Relaxed surfaces of Li5Fe7O12 (C2)

Miller indices refer to the conventional cell with roughly a = 5.2 Å, b = 9.0 Å, c = 9.9 Å, beta = 100.5°. A slab's termination, or an adsorbate's site, needn't be the most stable one. Unless it was free, the lattice is the bulk crystal's, which may come from another functional.

A (101) slab with OH added as an adsorbate (Fe28HLi20O49, net moment 51 μB), relaxed in r2SCAN+U with the first 24 atoms held:
98
Lattice="8.8806 0 0 0 11.8806 0 0 0 20.4858" pbc="T T F"
O 6.041 5.974 5.728
O 6.159 0.023 5.765
O 8.782 2.905 5.836
Li 4.307 4.375 5.844
O 0.023 5.895 5.807
Fe 4.48 7.35 5.781
Fe 7.414 7.435 5.825
O 2.889 8.653 5.84
O 8.853 8.899 5.79
Li 1.637 10.322 5.846
O 8.841 0.101 5.857
Li 4.327 1.479 5.879
O 2.804 2.876 5.939
O 6.067 3.042 5.939
Li 1.476 4.397 5.909
O 6.013 9.059 5.922
Li 4.572 10.599 5.855
O 2.866 0.049 5.952
Fe 1.465 1.454 5.963
Fe 7.372 1.508 6.029
Fe 7.443 4.546 6.012
O 2.894 5.916 5.965
Fe 1.464 7.302 5.954
Fe 7.474 10.485 6.002
O 1.53 1.46 7.941
O 4.395 1.559 7.938
Fe 2.907 2.942 7.94
Fe 5.813 3.01 7.939
O 4.358 4.384 7.936
O 1.506 7.299 7.913
Fe 5.848 8.895 7.897
O 4.482 10.423 7.884
Fe 3.01 11.838 7.918
Li 0.082 0.041 7.983
Li 5.9 0.044 7.96
O 7.331 1.561 7.999
Li 0 2.995 7.972
O 7.316 4.48 7.954
Li 0.011 5.92 7.995
Fe 3.023 5.899 7.965
Li 5.942 5.989 7.984
O 4.493 7.362 7.95
Fe 0.092 8.92 7.957
Fe 2.997 8.884 7.95
O 1.501 10.422 8.032
O 7.396 10.43 7.984
O 1.563 4.436 8.066
O 7.373 7.557 8.052
O 5.985 3.008 9.925
O 3.038 11.864 9.93
Li 4.403 1.491 9.99
Fe 7.424 1.583 10.038
O 2.876 2.972 10.038
Fe 1.377 4.429 10.049
Li 4.428 4.434 10.029
O 2.884 5.862 10.006
O 8.816 5.895 10.046
Li 1.474 7.393 10.049
Li 4.452 7.376 10.001
O 5.996 8.997 9.96
O 6.016 0.055 10.072
Li 1.528 1.412 10.061
O 8.789 3.065 10.058
Fe 7.342 4.497 10.07
O 5.965 5.976 10.077
Fe 7.441 7.436 10.113
O 3.023 8.819 10.056
O 8.777 8.915 10.123
Fe 1.48 10.399 10.119
Fe 4.466 10.423 10.069
Fe 7.457 10.418 10.082
O 8.812 0.069 10.239
O 7.295 1.51 12.01
Fe 3.005 2.889 11.977
Fe 2.92 5.922 11.977
Fe 2.99 8.814 12.005
Fe 5.865 0.114 12.057
Li 5.904 3.032 12.106
O 1.617 4.386 12.054
O 7.235 4.556 12.059
Fe 5.886 5.966 12.059
Li 8.788 5.988 12.144
O 7.27 7.38 12.065
O 1.606 10.211 12.126
O 7.328 10.621 12.078
O 1.572 1.464 12.211
O 4.444 1.532 12.166
Li 8.775 3.053 12.152
O 4.329 4.513 12.165
O 4.389 7.317 12.183
O 1.674 7.373 12.211
Li 0.126 8.785 12.203
Li 6.009 8.953 12.215
O 4.445 10.446 12.232
Fe 2.922 11.856 12.194
Fe 8.862 0.096 12.252
O 8.853 0.016 14.055
H 0.582 0.704 14.35

A (101) slab with OH added as an adsorbate (Fe28HLi20O49, net moment 53 μB), relaxed in r2SCAN+U with the first 24 atoms held:
98
Lattice="8.8806 0 0 0 11.8806 0 0 0 20.4858" pbc="T T F"
O 6.041 5.974 5.728
O 6.159 0.023 5.765
O 8.782 2.905 5.836
Li 4.307 4.375 5.844
O 0.023 5.895 5.807
Fe 4.48 7.35 5.781
Fe 7.414 7.435 5.825
O 2.889 8.653 5.84
O 8.853 8.899 5.79
Li 1.637 10.322 5.846
O 8.841 0.101 5.857
Li 4.327 1.479 5.879
O 2.804 2.876 5.939
O 6.067 3.042 5.939
Li 1.476 4.397 5.909
O 6.013 9.059 5.922
Li 4.572 10.599 5.855
O 2.866 0.049 5.952
Fe 1.465 1.454 5.963
Fe 7.372 1.508 6.029
Fe 7.443 4.546 6.012
O 2.894 5.916 5.965
Fe 1.464 7.302 5.954
Fe 7.474 10.485 6.002
O 1.538 1.467 7.937
O 4.399 1.561 7.939
Fe 2.913 2.944 7.939
Fe 5.821 3.006 7.948
O 4.363 4.386 7.945
O 1.504 7.3 7.915
Fe 2.993 8.887 7.949
Fe 5.846 8.896 7.898
O 4.48 10.425 7.886
Fe 3.007 11.84 7.917
Li 0.078 0.045 8.011
Li 5.898 0.043 7.952
O 7.328 1.564 7.995
Li 0.004 2.997 7.971
O 7.318 4.475 7.958
Li 0.008 5.919 7.997
Fe 3.023 5.904 7.967
Li 5.936 5.983 7.987
O 4.486 7.366 7.957
Fe 0.089 8.918 7.954
O 1.505 10.417 8.019
O 7.382 10.415 7.975
O 1.568 4.439 8.07
O 7.368 7.551 8.053
O 6.008 2.982 9.944
O 3.042 11.87 9.932
Li 4.423 1.493 9.987
Fe 7.469 1.551 10.033
O 2.887 2.982 10.042
Li 4.43 4.445 10.03
O 2.878 5.879 10.012
Li 4.446 7.393 10.015
O 5.988 8.999 9.961
O 6.013 0.053 10.088
O 8.799 0.056 10.108
Li 1.514 1.41 10.052
O 8.802 3.06 10.064
Fe 1.381 4.437 10.052
Fe 7.344 4.483 10.077
O 8.812 5.89 10.053
O 5.962 5.966 10.079
Li 1.462 7.412 10.052
Fe 7.431 7.43 10.108
O 2.997 8.852 10.075
O 8.772 8.903 10.119
Fe 1.454 10.426 10.103
Fe 4.467 10.426 10.067
Fe 7.478 10.427 10.072
O 7.387 1.426 12.046
Fe 3.011 2.896 11.973
Fe 2.914 5.949 11.981
Fe 2.964 8.857 12.014
Fe 5.872 0.097 12.054
Li 5.921 3.024 12.112
O 1.624 4.4 12.058
O 7.232 4.543 12.065
Fe 5.873 5.959 12.059
Li 8.757 5.962 12.148
O 7.264 7.37 12.064
O 1.494 10.315 12.129
O 7.325 10.587 12.083
Fe 2.938 0.008 12.186
O 1.576 1.481 12.199
O 4.48 1.538 12.173
Li 8.822 3.028 12.156
O 4.328 4.534 12.17
O 4.378 7.339 12.17
O 1.672 7.419 12.224
Li 0.07 8.763 12.193
Li 6.001 8.936 12.196
O 4.398 10.44 12.242
Fe 8.876 0.04 12.431
O 8.841 11.87 14.279
H 0.516 0.627 14.732

A (101) slab with O added as an adsorbate (Fe28Li20O49, net moment 50 μB), relaxed in r2SCAN+U with the first 24 atoms held:
97
Lattice="8.8806 0 0 0 11.8806 0 0 0 20.4858" pbc="T T F"
O 6.041 5.974 5.728
O 6.159 0.023 5.765
O 8.782 2.905 5.836
Li 4.307 4.375 5.844
O 0.023 5.895 5.807
Fe 4.48 7.35 5.781
Fe 7.414 7.435 5.825
O 2.889 8.653 5.84
O 8.853 8.899 5.79
Li 1.637 10.322 5.846
O 8.841 0.101 5.857
Li 4.327 1.479 5.879
O 2.804 2.876 5.939
O 6.067 3.042 5.939
Li 1.476 4.397 5.909
O 6.013 9.059 5.922
Li 4.572 10.599 5.855
O 2.866 0.049 5.952
Fe 1.465 1.454 5.963
Fe 7.372 1.508 6.029
Fe 7.443 4.546 6.012
O 2.894 5.916 5.965
Fe 1.464 7.302 5.954
Fe 7.474 10.485 6.002
O 1.533 1.463 7.937
O 4.396 1.559 7.938
Fe 2.91 2.942 7.938
Fe 5.817 3.008 7.943
O 4.36 4.385 7.938
O 1.505 7.299 7.915
Fe 5.844 8.893 7.897
O 4.483 10.42 7.884
Fe 3.008 11.835 7.918
Li 0.08 0.05 8
Li 5.899 0.046 7.959
O 7.328 1.563 7.998
Li 0 2.991 7.972
O 7.315 4.482 7.955
Li 0.008 5.919 7.996
Fe 3.023 5.899 7.966
Li 5.94 5.987 7.986
O 4.491 7.363 7.954
Fe 0.095 8.92 7.956
Fe 2.994 8.886 7.953
O 1.501 10.42 8.035
O 7.392 10.425 7.98
O 1.564 4.437 8.067
O 7.371 7.558 8.054
O 5.992 3.001 9.933
O 3.048 11.858 9.928
Li 4.406 1.488 9.982
Fe 7.443 1.577 10.047
O 2.88 2.976 10.031
Fe 1.375 4.431 10.048
Li 4.428 4.434 10.028
O 2.881 5.866 10.009
O 8.813 5.894 10.049
Li 1.476 7.397 10.048
Li 4.446 7.376 10.007
O 6 9.004 9.964
O 6.013 0.054 10.081
Li 1.53 1.402 10.053
O 8.788 3.069 10.06
Fe 7.34 4.496 10.072
O 5.964 5.978 10.08
Fe 7.44 7.437 10.11
O 3.017 8.832 10.068
O 8.78 8.912 10.119
Fe 1.474 10.41 10.131
Fe 4.47 10.424 10.07
Fe 7.471 10.425 10.063
O 8.806 0.075 10.177
O 7.301 1.498 12.042
Fe 3.001 2.878 11.965
Fe 2.915 5.918 11.981
Fe 2.982 8.813 12.014
Fe 5.862 0.116 12.052
O 1.56 1.437 12.132
Li 5.902 3.039 12.12
O 1.619 4.375 12.054
O 7.235 4.56 12.064
Fe 5.88 5.968 12.061
Li 8.771 5.985 12.147
O 7.268 7.386 12.064
O 7.371 10.638 12.066
O 4.446 1.533 12.167
Li 8.783 3.067 12.167
O 4.328 4.515 12.164
O 4.381 7.32 12.181
O 1.669 7.373 12.214
Li 0.117 8.768 12.19
Li 6.02 8.961 12.2
O 1.591 10.23 12.152
O 4.462 10.455 12.241
Fe 2.936 11.855 12.212
Fe 8.87 0.11 12.261
O 0.002 0.05 14.023

A (101) slab with O added as an adsorbate (Fe28Li20O49, net moment 52 μB), relaxed in r2SCAN+U with the first 24 atoms held:
97
Lattice="8.8806 0 0 0 11.8806 0 0 0 20.4858" pbc="T T F"
O 6.041 5.974 5.728
O 6.159 0.023 5.765
O 8.782 2.905 5.836
Li 4.307 4.375 5.844
O 0.023 5.895 5.807
Fe 4.48 7.35 5.781
Fe 7.414 7.435 5.825
O 2.889 8.653 5.84
O 8.853 8.899 5.79
Li 1.637 10.322 5.846
O 8.841 0.101 5.857
Li 4.327 1.479 5.879
O 2.804 2.876 5.939
O 6.067 3.042 5.939
Li 1.476 4.397 5.909
O 6.013 9.059 5.922
Li 4.572 10.599 5.855
O 2.866 0.049 5.952
Fe 1.465 1.454 5.963
Fe 7.372 1.508 6.029
Fe 7.443 4.546 6.012
O 2.894 5.916 5.965
Fe 1.464 7.302 5.954
Fe 7.474 10.485 6.002
O 1.539 1.468 7.942
O 4.389 1.555 7.948
Fe 2.917 2.949 7.936
O 4.372 4.385 7.936
O 1.506 7.301 7.912
O 4.496 7.365 7.946
Fe 5.844 8.897 7.893
O 4.471 10.433 7.891
Fe 2.998 11.836 7.925
Li 0.063 0.049 8.025
Li 5.893 0.05 7.961
O 7.321 1.565 7.999
Fe 5.825 2.995 7.95
Li 8.878 2.988 7.977
O 7.323 4.475 7.957
Li 0.018 5.916 7.986
Fe 3.031 5.906 7.96
Li 5.945 5.983 7.97
O 7.374 7.554 8.043
Fe 0.096 8.927 7.952
Fe 2.993 8.888 7.95
O 1.504 10.423 8.035
O 7.376 10.415 7.975
O 1.573 4.44 8.067
O 6.005 2.994 9.946
O 5.986 8.988 9.95
Li 1.503 1.418 10.011
Li 4.382 1.478 9.997
O 2.896 2.995 10.046
Fe 1.394 4.445 10.049
Li 4.474 4.478 9.988
O 2.914 5.883 9.991
O 8.825 5.893 10.031
Li 1.488 7.411 10.028
Li 4.473 7.395 9.994
O 3.011 11.875 9.98
O 5.992 0.05 10.084
O 8.774 0.055 10.103
Fe 7.454 1.551 10.078
O 8.805 3.06 10.07
Fe 7.359 4.485 10.062
O 5.981 5.968 10.076
Fe 7.449 7.427 10.091
O 3.012 8.834 10.055
O 8.77 8.911 10.111
Fe 1.447 10.418 10.14
Fe 4.448 10.424 10.067
Fe 7.449 10.419 10.067
Fe 5.831 0.092 12.049
Fe 3.131 3.012 11.968
O 1.654 4.481 12.036
Fe 2.947 5.975 11.958
Fe 3.002 8.833 12.004
O 7.265 1.454 12.075
Li 5.969 3.01 12.111
O 7.267 4.546 12.062
Fe 5.923 5.971 12.059
Li 8.836 5.96 12.128
O 7.308 7.369 12.054
O 7.263 10.55 12.092
O 4.388 1.513 12.181
O 1.484 1.84 12.189
Li 8.756 3.101 12.178
O 4.384 4.545 12.178
O 4.422 7.333 12.177
O 1.686 7.391 12.204
Li 0.136 8.678 12.152
Li 6.013 8.935 12.174
O 1.57 10.18 12.152
O 4.426 10.406 12.23
Fe 2.924 11.825 12.284
Fe 8.817 11.797 12.356
O 1.445 0.858 13.311

A (101) slab with O added as an adsorbate (Fe28Li20O49, net moment 50 μB), relaxed in r2SCAN+U with the first 24 atoms held:
97
Lattice="8.8806 0 0 0 11.8806 0 0 0 20.4858" pbc="T T F"
O 6.041 5.974 5.728
O 6.159 0.023 5.765
O 8.782 2.905 5.836
Li 4.307 4.375 5.844
O 0.023 5.895 5.807
Fe 4.48 7.35 5.781
Fe 7.414 7.435 5.825
O 2.889 8.653 5.84
O 8.853 8.899 5.79
Li 1.637 10.322 5.846
O 8.841 0.101 5.857
Li 4.327 1.479 5.879
O 2.804 2.876 5.939
O 6.067 3.042 5.939
Li 1.476 4.397 5.909
O 6.013 9.059 5.922
Li 4.572 10.599 5.855
O 2.866 0.049 5.952
Fe 1.465 1.454 5.963
Fe 7.372 1.508 6.029
Fe 7.443 4.546 6.012
O 2.894 5.916 5.965
Fe 1.464 7.302 5.954
Fe 7.474 10.485 6.002
O 1.536 1.465 7.938
O 4.401 1.561 7.935
Fe 2.914 2.945 7.94
Fe 5.821 3.009 7.949
O 4.366 4.387 7.943
O 1.503 7.301 7.914
Fe 2.992 8.888 7.949
Fe 5.843 8.893 7.898
O 4.481 10.423 7.885
Fe 3.008 11.841 7.917
Li 0.083 0.042 8
Li 5.895 0.043 7.952
O 7.334 1.558 7.995
Li 0.003 3.002 7.969
O 7.317 4.473 7.957
Li 0.01 5.915 7.999
Fe 3.021 5.904 7.969
Li 5.934 5.98 7.987
O 4.486 7.366 7.958
Fe 0.089 8.917 7.954
O 1.5 10.42 8.021
O 7.386 10.42 7.977
O 1.567 4.441 8.068
O 7.365 7.553 8.054
O 6.011 2.976 9.948
O 3.043 11.87 9.923
Li 4.425 1.489 9.987
Fe 7.47 1.556 10.022
O 2.894 2.986 10.029
Li 4.43 4.451 10.028
O 2.877 5.877 10.011
Li 4.448 7.392 10.014
O 5.985 9.001 9.965
O 6.014 0.054 10.082
Li 1.533 1.408 10.056
O 8.8 3.06 10.059
Fe 1.38 4.434 10.053
Fe 7.346 4.481 10.089
O 8.811 5.89 10.056
O 5.961 5.964 10.079
Li 1.455 7.415 10.06
Fe 7.433 7.426 10.11
O 3 8.849 10.073
O 8.771 8.901 10.113
Fe 1.46 10.422 10.108
Fe 4.46 10.431 10.069
Fe 7.47 10.418 10.063
O 8.8 0.058 10.161
Fe 5.849 0.089 12.048
O 7.407 1.4 12.047
Fe 3.012 2.892 11.963
Fe 2.909 5.947 11.981
Fe 2.961 8.854 12.013
O 1.568 1.488 12.125
Li 5.909 3.045 12.125
O 1.63 4.396 12.054
O 7.222 4.547 12.07
Fe 5.868 5.96 12.059
O 7.255 7.373 12.064
O 1.496 10.293 12.12
O 7.354 10.614 12.063
Fe 2.887 0.009 12.207
O 4.483 1.537 12.167
Li 0.011 2.953 12.185
O 4.328 4.533 12.167
Li 8.743 5.963 12.155
O 4.376 7.345 12.169
O 1.671 7.416 12.223
Li 0.077 8.811 12.204
Li 5.977 8.911 12.188
O 4.4 10.448 12.239
Fe 8.821 0.065 12.314
O 8.847 0.044 13.917

A (101) slab with O added as an adsorbate (Fe28Li20O49, net moment 52 μB), relaxed in r2SCAN+U with the first 24 atoms held:
97
Lattice="8.8806 0 0 0 11.8806 0 0 0 20.4858" pbc="T T F"
O 6.041 5.974 5.728
O 6.159 0.023 5.765
O 8.782 2.905 5.836
Li 4.307 4.375 5.844
O 0.023 5.895 5.807
Fe 4.48 7.35 5.781
Fe 7.414 7.435 5.825
O 2.889 8.653 5.84
O 8.853 8.899 5.79
Li 1.637 10.322 5.846
O 8.841 0.101 5.857
Li 4.327 1.479 5.879
O 2.804 2.876 5.939
O 6.067 3.042 5.939
Li 1.476 4.397 5.909
O 6.013 9.059 5.922
Li 4.572 10.599 5.855
O 2.866 0.049 5.952
Fe 1.465 1.454 5.963
Fe 7.372 1.508 6.029
Fe 7.443 4.546 6.012
O 2.894 5.916 5.965
Fe 1.464 7.302 5.954
Fe 7.474 10.485 6.002
O 1.536 1.465 7.938
O 4.399 1.561 7.937
Fe 2.912 2.945 7.939
Fe 5.821 3.008 7.948
O 4.363 4.387 7.942
O 1.503 7.3 7.915
Fe 2.992 8.888 7.947
Fe 5.843 8.893 7.898
O 4.48 10.424 7.885
Fe 3.008 11.841 7.916
Li 0.078 0.044 8.004
Li 5.897 0.044 7.955
O 7.331 1.56 7.997
Li 0.003 2.996 7.973
O 7.316 4.476 7.957
Li 0.005 5.916 7.998
Fe 3.02 5.903 7.968
Li 5.934 5.982 7.987
O 4.485 7.366 7.957
Fe 0.088 8.917 7.955
O 1.5 10.42 8.023
O 7.385 10.419 7.978
O 1.566 4.44 8.07
O 7.367 7.552 8.053
O 6.004 2.983 9.944
O 3.042 11.868 9.925
Li 4.422 1.493 9.985
Fe 7.463 1.557 10.037
O 2.891 2.987 10.036
Li 4.428 4.444 10.029
O 2.876 5.88 10.013
Li 4.443 7.387 10.013
O 5.984 8.995 9.962
O 6.01 0.054 10.086
Li 1.527 1.409 10.059
O 8.798 3.061 10.061
Fe 1.378 4.435 10.053
Fe 7.343 4.482 10.082
O 8.811 5.889 10.054
O 5.96 5.965 10.08
Li 1.459 7.411 10.054
Fe 7.431 7.426 10.109
O 2.995 8.851 10.076
O 8.769 8.901 10.116
Fe 1.46 10.42 10.103
Fe 4.463 10.426 10.068
Fe 7.466 10.417 10.07
O 8.798 0.057 10.161
O 7.37 1.431 12.042
Fe 3.011 2.894 11.969
Fe 2.91 5.948 11.982
Fe 2.968 8.854 12.018
Fe 5.867 0.098 12.052
O 1.572 1.476 12.132
Li 5.92 3.027 12.128
O 1.625 4.397 12.058
O 7.228 4.545 12.068
Fe 5.87 5.955 12.059
O 7.261 7.37 12.064
O 1.484 10.317 12.121
O 7.316 10.585 12.069
Fe 2.929 0.007 12.195
O 4.476 1.537 12.173
Li 8.846 2.996 12.182
O 4.326 4.534 12.17
Li 8.746 5.953 12.157
O 4.377 7.341 12.17
O 1.674 7.421 12.228
Li 0.071 8.765 12.195
Li 5.988 8.918 12.195
O 4.393 10.435 12.24
Fe 8.874 0.039 12.365
O 8.827 0.038 14.007

A (101) slab with O added as an adsorbate (Fe28Li20O49, net moment 52 μB), relaxed in r2SCAN+U with the first 24 atoms held:
97
Lattice="8.8806 0 0 0 11.8806 0 0 0 20.4858" pbc="T T F"
O 6.041 5.974 5.728
O 6.159 0.023 5.765
O 8.782 2.905 5.836
Li 4.307 4.375 5.844
O 0.023 5.895 5.807
Fe 4.48 7.35 5.781
Fe 7.414 7.435 5.825
O 2.889 8.653 5.84
O 8.853 8.899 5.79
Li 1.637 10.322 5.846
O 8.841 0.101 5.857
Li 4.327 1.479 5.879
O 2.804 2.876 5.939
O 6.067 3.042 5.939
Li 1.476 4.397 5.909
O 6.013 9.059 5.922
Li 4.572 10.599 5.855
O 2.866 0.049 5.952
Fe 1.465 1.454 5.963
Fe 7.372 1.508 6.029
Fe 7.443 4.546 6.012
O 2.894 5.916 5.965
Fe 1.464 7.302 5.954
Fe 7.474 10.485 6.002
O 1.536 1.467 7.94
O 4.4 1.559 7.94
Fe 2.914 2.944 7.939
Fe 5.824 3.007 7.949
O 4.365 4.386 7.945
O 1.505 7.3 7.916
Fe 5.846 8.896 7.897
O 4.479 10.426 7.889
Fe 3.009 11.839 7.917
Li 5.9 0.047 7.952
Li 0.081 0.051 8.014
O 7.329 1.562 7.997
Li 0.008 2.989 7.971
O 7.317 4.473 7.958
Li 0.013 5.914 7.996
Fe 3.025 5.904 7.968
Li 5.931 5.978 7.992
O 4.487 7.361 7.956
Fe 0.09 8.922 7.954
Fe 2.993 8.886 7.95
O 1.507 10.418 8.023
O 7.381 10.415 7.975
O 1.57 4.438 8.071
O 7.369 7.551 8.052
O 6.009 2.979 9.946
O 3.043 11.862 9.931
Li 1.518 1.403 10.048
Li 4.423 1.491 9.99
Fe 7.466 1.555 10.036
O 2.888 2.978 10.039
Li 4.433 4.443 10.03
O 2.88 5.876 10.015
Li 1.465 7.397 10.032
Li 4.449 7.386 10.023
O 5.994 8.998 9.959
O 6.012 0.05 10.092
O 8.792 0.051 10.109
O 8.803 3.054 10.067
Fe 1.383 4.429 10.053
Fe 7.349 4.48 10.082
O 8.816 5.889 10.055
O 5.964 5.962 10.08
Fe 7.428 7.425 10.102
O 3 8.844 10.081
O 8.776 8.9 10.116
Fe 1.458 10.419 10.106
Fe 4.463 10.424 10.072
Fe 7.476 10.422 10.072
O 7.386 1.419 12.047
Fe 3.006 2.884 11.97
Fe 2.918 5.941 11.982
Fe 2.967 8.849 12.019
Fe 5.866 0.089 12.052
Li 5.915 3.02 12.131
O 1.632 4.39 12.057
O 7.237 4.539 12.068
Fe 5.876 5.951 12.059
O 7.273 7.368 12.062
O 1.49 10.304 12.132
O 7.326 10.588 12.093
Fe 2.928 0.002 12.212
O 1.563 1.474 12.168
O 4.476 1.533 12.172
Li 8.836 3.026 12.172
O 4.333 4.531 12.168
Li 8.746 5.962 12.155
O 4.385 7.337 12.168
O 1.678 7.412 12.237
Li 0.085 8.716 12.181
Li 5.991 8.907 12.222
O 4.396 10.434 12.253
Fe 8.873 0.039 12.411
O 0.047 0.002 14.249

A (101) slab with O added as an adsorbate (Fe28Li20O49, net moment 54 μB), relaxed in r2SCAN+U with the first 24 atoms held:
97
Lattice="8.8806 0 0 0 11.8806 0 0 0 20.4858" pbc="T T F"
O 6.041 5.974 5.728
O 6.159 0.023 5.765
O 8.782 2.905 5.836
Li 4.307 4.375 5.844
O 0.023 5.895 5.807
Fe 4.48 7.35 5.781
Fe 7.414 7.435 5.825
O 2.889 8.653 5.84
O 8.853 8.899 5.79
Li 1.637 10.322 5.846
O 8.841 0.101 5.857
Li 4.327 1.479 5.879
O 2.804 2.876 5.939
O 6.067 3.042 5.939
Li 1.476 4.397 5.909
O 6.013 9.059 5.922
Li 4.572 10.599 5.855
O 2.866 0.049 5.952
Fe 1.465 1.454 5.963
Fe 7.372 1.508 6.029
Fe 7.443 4.546 6.012
O 2.894 5.916 5.965
Fe 1.464 7.302 5.954
Fe 7.474 10.485 6.002
O 1.551 1.46 7.941
Fe 2.913 2.951 7.945
Fe 5.826 3.001 7.949
O 4.365 4.386 7.941
O 1.506 7.303 7.914
Fe 5.863 8.891 7.896
O 4.47 10.442 7.9
Fe 3.009 11.846 7.908
Li 5.91 0.04 7.963
Li 0.064 0.055 8.012
O 4.387 1.549 7.952
O 7.317 1.568 7.99
Li 8.872 2.998 7.974
O 7.318 4.472 7.959
Li 0.007 5.921 7.997
Fe 3.024 5.906 7.968
Li 5.937 5.977 7.988
O 4.491 7.364 7.953
Fe 0.093 8.916 7.952
Fe 2.999 8.886 7.951
O 1.523 10.427 8.027
O 7.377 10.396 7.964
O 1.566 4.443 8.069
O 7.379 7.544 8.051
O 6.001 2.975 9.944
O 5.997 8.974 9.949
O 3.045 0.002 10.022
O 8.788 0.051 10.005
Li 4.468 1.522 9.989
O 2.89 3.007 10.039
Li 4.434 4.452 10.027
O 2.88 5.892 10.013
Li 4.46 7.388 10.008
O 6.009 0.039 10.097
Li 1.445 1.461 10.057
Fe 7.479 1.527 10.059
O 8.808 3.052 10.07
Fe 1.376 4.448 10.053
Fe 7.343 4.469 10.078
O 8.808 5.885 10.051
O 5.966 5.958 10.083
Li 1.466 7.428 10.063
Fe 7.437 7.424 10.109
O 3.007 8.863 10.071
O 8.787 8.897 10.129
Fe 1.415 10.425 10.091
Fe 4.504 10.392 10.057
Fe 7.497 10.438 10.095
Fe 2.959 0.057 12.022
O 7.34 1.444 12.043
Fe 3.002 2.95 11.978
Fe 2.913 5.972 11.982
Fe 2.995 8.86 12.014
Fe 5.927 0.058 12.082
Li 5.948 2.994 12.125
O 1.614 4.435 12.059
O 7.233 4.531 12.066
Fe 5.88 5.951 12.064
O 7.278 7.356 12.067
O 1.677 10.41 12.12
O 7.316 10.525 12.071
O 1.673 1.49 12.162
O 4.413 1.458 12.158
Li 8.757 3.028 12.217
O 4.328 4.539 12.174
Li 8.759 5.936 12.16
O 4.393 7.348 12.168
O 1.68 7.452 12.219
Li 0.014 8.745 12.227
Li 6.048 8.923 12.218
O 4.404 10.51 12.233
Fe 8.866 0.056 12.685
O 8.857 0.043 14.38

A (101) slab with O2H added as an adsorbate (Fe28HLi20O50, net moment 51 μB), relaxed in r2SCAN+U with the first 24 atoms held:
99
Lattice="8.8806 0 0 0 11.8806 0 0 0 20.4858" pbc="T T F"
O 6.041 5.974 5.728
O 6.159 0.023 5.765
O 8.782 2.905 5.836
Li 4.307 4.375 5.844
O 0.023 5.895 5.807
Fe 4.48 7.35 5.781
Fe 7.414 7.435 5.825
O 2.889 8.653 5.84
O 8.853 8.899 5.79
Li 1.637 10.322 5.846
O 8.841 0.101 5.857
Li 4.327 1.479 5.879
O 2.804 2.876 5.939
O 6.067 3.042 5.939
Li 1.476 4.397 5.909
O 6.013 9.059 5.922
Li 4.572 10.599 5.855
O 2.866 0.049 5.952
Fe 1.465 1.454 5.963
Fe 7.372 1.508 6.029
Fe 7.443 4.546 6.012
O 2.894 5.916 5.965
Fe 1.464 7.302 5.954
Fe 7.474 10.485 6.002
O 1.535 1.465 7.94
O 4.397 1.559 7.938
Fe 2.911 2.944 7.938
Fe 5.819 3.006 7.944
O 4.363 4.386 7.94
O 1.504 7.3 7.914
Fe 2.994 8.886 7.949
Fe 5.844 8.895 7.896
O 4.48 10.425 7.888
Fe 3.008 11.84 7.919
Li 0.076 0.048 8.006
Li 5.899 0.045 7.956
O 7.329 1.562 7.999
Li 0.001 2.992 7.973
O 7.318 4.476 7.957
Li 0.011 5.918 7.995
Fe 3.023 5.902 7.966
Li 5.938 5.984 7.984
O 4.488 7.364 7.955
Fe 0.09 8.92 7.955
O 1.503 10.421 8.029
O 7.387 10.42 7.98
O 1.565 4.438 8.069
O 7.369 7.554 8.053
O 5.999 2.992 9.937
O 3.042 11.872 9.937
Li 4.417 1.49 9.988
Fe 7.447 1.565 10.048
O 2.887 2.982 10.036
Li 4.432 4.442 10.024
O 2.882 5.874 10.008
O 8.813 5.891 10.048
Li 1.47 7.405 10.047
Li 4.449 7.387 10.009
O 5.989 8.996 9.96
O 6.013 0.052 10.083
Li 1.531 1.414 10.058
O 8.798 3.059 10.066
Fe 1.38 4.434 10.051
Fe 7.344 4.488 10.073
O 5.964 5.969 10.078
Fe 7.436 7.43 10.107
O 3.008 8.838 10.069
O 8.773 8.907 10.119
Fe 1.472 10.413 10.112
Fe 4.461 10.427 10.071
Fe 7.459 10.415 10.074
O 8.801 0.062 10.158
O 7.33 1.473 12.046
Fe 3.022 2.9 11.969
Fe 2.917 5.94 11.977
Fe 2.973 8.839 12.014
Fe 5.876 0.106 12.053
Li 5.925 3.016 12.113
O 1.621 4.401 12.055
O 7.236 4.549 12.063
Fe 5.879 5.961 12.058
Li 8.774 5.969 12.142
O 7.269 7.373 12.063
O 1.54 10.26 12.136
O 7.321 10.587 12.082
O 1.598 1.49 12.23
O 4.468 1.534 12.175
Li 8.792 3.043 12.158
O 4.332 4.528 12.17
O 4.383 7.33 12.177
O 1.67 7.397 12.22
Li 0.091 8.757 12.188
Li 6.005 8.944 12.196
O 4.419 10.438 12.239
Fe 2.934 11.865 12.219
Fe 0.02 0.043 12.268
O 0.001 0.065 14.154
H 1.537 1.008 14.587
O 1.291 0.07 14.68
